Relaxed structures: Fm-3m SrTe(100) on P21/c TaON(100)

5 cells of SrTe(100) on 4 of TaON(100), with [031] along [010]; the film is strained by −2.0% and −4.7% in the plane and +1.0% along its normal. The learned potential PET-MAD placed the film on the substrate, for up to three pairs of terminations. DFT then relaxed up to 6 Å on each side of the interface, with the rest of the substrate held and the rest of the film rigid, and the same atoms of each slab alone.

The interface (64 N, 64 O, 30 Sr, 64 Ta and 30 Te atoms), relaxed in r2SCAN+rVV10:
252
Lattice="10.0627 0 0 0 10.3478 0 0 0 51.84" pbc="T T F"
O 1.169 0.209 6.748
O 6.2 0.209 6.748
O 1.349 2.797 6.748
O 6.38 2.797 6.748
O 1.169 5.383 6.748
O 6.2 5.383 6.748
O 1.349 7.971 6.748
O 6.38 7.971 6.748
Ta 2.158 1.402 7.89
Ta 7.189 1.402 7.89
Ta 0.357 3.987 7.893
Ta 5.389 3.987 7.893
Ta 2.158 6.575 7.89
Ta 7.189 6.575 7.89
Ta 0.357 9.161 7.893
Ta 5.389 9.161 7.893
N 3.767 0.172 8.481
N 8.798 0.172 8.481
N 3.779 2.757 8.483
N 8.811 2.757 8.483
N 3.767 5.346 8.481
N 8.798 5.346 8.481
N 3.779 7.931 8.483
N 8.811 7.931 8.483
N 1.295 0.059 9.235
N 6.326 0.059 9.235
N 1.22 2.645 9.236
N 6.251 2.645 9.236
N 1.295 5.233 9.235
N 6.326 5.233 9.235
N 1.22 7.819 9.236
N 6.251 7.819 9.236
Ta 4.754 1.399 9.85
Ta 9.785 1.399 9.85
Ta 2.793 3.986 9.848
Ta 7.824 3.986 9.848
Ta 4.754 6.573 9.85
Ta 9.785 6.573 9.85
Ta 2.793 9.16 9.848
Ta 7.824 9.16 9.848
O 3.395 2.288 10.976
O 8.427 2.288 10.976
O 4.152 4.875 10.975
O 9.183 4.875 10.975
O 3.395 7.462 10.976
O 8.427 7.462 10.976
O 4.152 10.049 10.975
O 9.183 10.049 10.975
O 0.857 1.373 11.628
O 5.889 1.373 11.628
O 1.659 3.96 11.627
O 6.691 3.96 11.627
O 0.857 6.547 11.628
O 5.889 6.547 11.628
O 1.659 9.134 11.627
O 6.691 9.134 11.627
Ta 2.291 2.242 12.732
Ta 7.322 2.242 12.732
Ta 0.225 4.829 12.732
Ta 5.256 4.829 12.732
Ta 2.291 7.416 12.732
Ta 7.322 7.416 12.732
Ta 0.225 10.003 12.732
Ta 5.256 10.003 12.732
N 3.742 0.995 13.463
N 8.773 0.995 13.463
N 3.805 3.582 13.463
N 8.837 3.582 13.463
N 3.742 6.169 13.463
N 8.773 6.169 13.463
N 3.805 8.756 13.463
N 8.837 8.756 13.463
N 1.29 0.886 14.023
N 6.321 0.886 14.023
N 1.226 3.473 14.023
N 6.257 3.473 14.023
N 1.29 6.06 14.023
N 6.321 6.06 14.023
N 1.226 8.647 14.023
N 6.257 8.647 14.023
Ta 4.807 2.226 14.754
Ta 9.838 2.226 14.754
Ta 2.74 4.813 14.754
Ta 7.772 4.813 14.754
Ta 4.807 7.4 14.754
Ta 9.838 7.4 14.754
Ta 2.74 9.987 14.754
Ta 7.772 9.987 14.754
O 4.168 0.496 15.878
O 9.199 0.496 15.878
O 3.379 3.083 15.878
O 8.411 3.083 15.878
O 4.168 5.67 15.878
O 9.199 5.67 15.878
O 3.379 8.257 15.878
O 8.411 8.257 15.878
O 0.864 2.208 16.496
O 5.895 2.208 16.496
O 1.652 4.795 16.496
O 6.683 4.795 16.496
O 0.864 7.382 16.496
O 5.895 7.382 16.496
O 1.652 9.969 16.496
O 6.683 9.969 16.496
Ta 0.225 0.478 17.62
Ta 5.256 0.478 17.62
Ta 2.291 3.065 17.62
Ta 7.322 3.065 17.62
Ta 0.225 5.652 17.62
Ta 5.256 5.652 17.62
Ta 2.291 8.239 17.62
Ta 7.322 8.239 17.62
N 3.742 1.818 18.351
N 8.773 1.818 18.351
N 3.805 4.405 18.351
N 8.837 4.405 18.351
N 3.742 6.992 18.351
N 8.773 6.992 18.351
N 3.805 9.579 18.351
N 8.837 9.579 18.351
N 1.29 1.709 18.91
N 6.321 1.709 18.91
N 1.226 4.296 18.91
N 6.257 4.296 18.91
N 1.29 6.883 18.91
N 6.321 6.883 18.91
N 1.226 9.47 18.91
N 6.257 9.47 18.91
Ta 2.74 0.463 19.642
Ta 7.772 0.463 19.642
Ta 4.807 3.049 19.642
Ta 9.838 3.049 19.642
Ta 2.74 5.636 19.642
Ta 7.772 5.636 19.642
Ta 4.807 8.223 19.642
Ta 9.838 8.223 19.642
O 4.191 6.468 20.739
O 8.412 9.096 20.748
O 4.176 1.312 20.76
O 9.201 1.341 20.768
O 3.364 3.888 20.763
O 8.412 3.916 20.769
O 9.206 6.499 20.763
O 3.374 9.076 20.751
O 1.639 0.434 21.401
O 6.67 0.442 21.375
O 0.875 3.021 21.408
O 5.905 3.024 21.404
O 1.641 5.6 21.418
O 6.691 5.608 21.39
O 0.876 8.194 21.389
O 5.916 8.19 21.393
Ta 0.282 1.331 22.539
Ta 5.276 1.31 22.516
Ta 7.289 3.904 22.527
Ta 0.269 6.482 22.527
Ta 5.289 6.457 22.493
Ta 2.26 9.062 22.504
Ta 7.311 9.086 22.485
Ta 2.237 3.868 22.556
N 8.854 0.079 23.14
N 3.8 5.195 23.131
N 3.751 7.775 23.073
N 8.784 7.849 23.127
N 3.78 0.041 23.165
N 3.728 2.603 23.192
N 8.779 2.681 23.203
N 8.855 5.242 23.188
N 6.251 5.155 23.846
N 6.309 10.32 23.813
N 1.263 2.55 23.916
N 6.287 2.558 23.88
N 1.234 5.143 23.932
N 1.291 7.738 23.867
N 6.309 7.731 23.883
N 1.266 10.309 23.888
Ta 2.866 6.503 24.449
Ta 4.746 9.052 24.395
Ta 7.861 1.334 24.465
Ta 4.685 3.896 24.474
Ta 7.891 6.542 24.463
Ta 9.748 9.115 24.484
Ta 2.852 1.25 24.605
Ta 9.692 3.946 24.609
O 4.205 0.059 25.628
O 8.365 5.016 25.614
O 3.723 5.154 25.631
O 9.123 7.552 25.581
O 3.723 7.828 25.571
O 8.668 10.226 25.63
O 8.918 2.419 25.671
O 3.675 2.64 25.673
Te 1.809 0.34 27.43
Te 6.09 2.429 27.823
Sr 8.981 1.295 27.929
Sr 3.171 3.629 27.866
Te 0.184 4.456 27.989
Sr 4.859 9.698 28.072
Sr 7.144 5.477 28.176
Sr 0.915 7.59 28.183
Te 7.86 8.588 28.353
Te 4.082 6.627 28.48
Te 9.09 1.381 31.414
Sr 6.079 2.406 31.427
Te 3.072 3.409 31.426
Sr 0.08 4.465 31.445
Sr 2.015 0.363 31.535
Te 7.118 5.472 31.525
Te 1.018 7.611 31.494
Te 5.007 9.702 31.498
Sr 4.07 6.542 31.603
Sr 8.029 8.624 31.551
Te 2.042 0.341 34.856
Sr 9.086 1.376 34.856
Te 6.067 2.411 34.856
Sr 3.048 3.446 34.856
Te 0.029 4.481 34.856
Sr 7.073 5.515 34.856
Te 4.054 6.55 34.856
Sr 1.036 7.585 34.856
Te 8.079 8.62 34.856
Sr 5.061 9.655 34.856
Sr 2.042 0.341 38.229
Te 9.086 1.376 38.229
Sr 6.067 2.411 38.229
Te 3.048 3.446 38.229
Sr 0.029 4.481 38.229
Te 7.073 5.515 38.229
Sr 4.054 6.55 38.229
Te 1.036 7.585 38.229
Sr 8.079 8.62 38.229
Te 5.061 9.655 38.229
Te 2.046 0.343 41.559
Sr 9.09 1.377 41.607
Te 6.071 2.413 41.559
Sr 3.053 3.447 41.607
Te 0.034 4.482 41.559
Sr 7.078 5.516 41.607
Te 4.059 6.552 41.559
Sr 1.04 7.586 41.607
Te 8.084 8.621 41.559
Sr 5.065 9.656 41.607
Sr 2.048 0.342 44.839
Sr 6.073 2.411 44.839
Sr 0.036 4.481 44.839
Sr 4.061 6.551 44.839
Sr 8.086 8.62 44.839
Te 9.092 1.377 44.987
Te 3.055 3.447 44.987
Te 7.08 5.516 44.987
Te 1.042 7.586 44.987
Te 5.067 9.655 44.987

The strained slab of Fm-3m SrTe(100) alone (30 Sr and 30 Te atoms), relaxed in r2SCAN+rVV10:
60
Lattice="10.0627 0 0 0 10.3478 0 0 0 30.24" pbc="T T F"
Te 2.075 0.326 6.677
Te 6.101 2.396 6.677
Te 0.062 4.465 6.677
Te 4.089 6.534 6.678
Te 8.113 8.604 6.677
Sr 9.119 1.36 6.823
Sr 3.082 3.43 6.824
Sr 7.107 5.5 6.824
Sr 1.07 7.569 6.824
Sr 5.094 9.638 6.824
Sr 2.073 0.325 10.054
Te 9.116 1.361 10.102
Sr 6.098 2.395 10.051
Te 3.079 3.43 10.102
Sr 0.061 4.465 10.052
Te 7.104 5.5 10.102
Sr 4.085 6.534 10.053
Te 1.065 7.57 10.103
Sr 8.11 8.604 10.052
Te 5.091 9.639 10.103
Te 2.069 0.326 13.432
Sr 9.113 1.361 13.432
Te 6.094 2.396 13.432
Sr 3.075 3.43 13.432
Te 0.057 4.465 13.432
Sr 7.101 5.5 13.432
Te 4.082 6.535 13.432
Sr 1.063 7.569 13.432
Te 8.107 8.604 13.432
Sr 5.088 9.639 13.432
Sr 2.069 0.326 16.805
Te 9.113 1.361 16.805
Sr 6.094 2.396 16.805
Te 3.075 3.43 16.805
Sr 0.057 4.465 16.805
Te 7.101 5.5 16.805
Sr 4.082 6.535 16.805
Te 1.063 7.569 16.805
Sr 8.107 8.604 16.805
Te 5.088 9.639 16.805
Te 2.074 0.328 20.135
Te 6.099 2.397 20.135
Te 0.061 4.467 20.135
Te 4.087 6.536 20.135
Te 8.111 8.606 20.135
Sr 9.118 1.362 20.183
Sr 3.08 3.432 20.183
Sr 7.105 5.501 20.183
Sr 1.068 7.571 20.183
Sr 5.093 9.64 20.183
Sr 2.076 0.327 23.415
Sr 6.101 2.396 23.415
Sr 0.063 4.466 23.415
Sr 4.088 6.535 23.415
Sr 8.114 8.605 23.415
Te 9.12 1.362 23.563
Te 3.082 3.431 23.563
Te 7.107 5.501 23.563
Te 1.07 7.57 23.563
Te 5.095 9.64 23.563
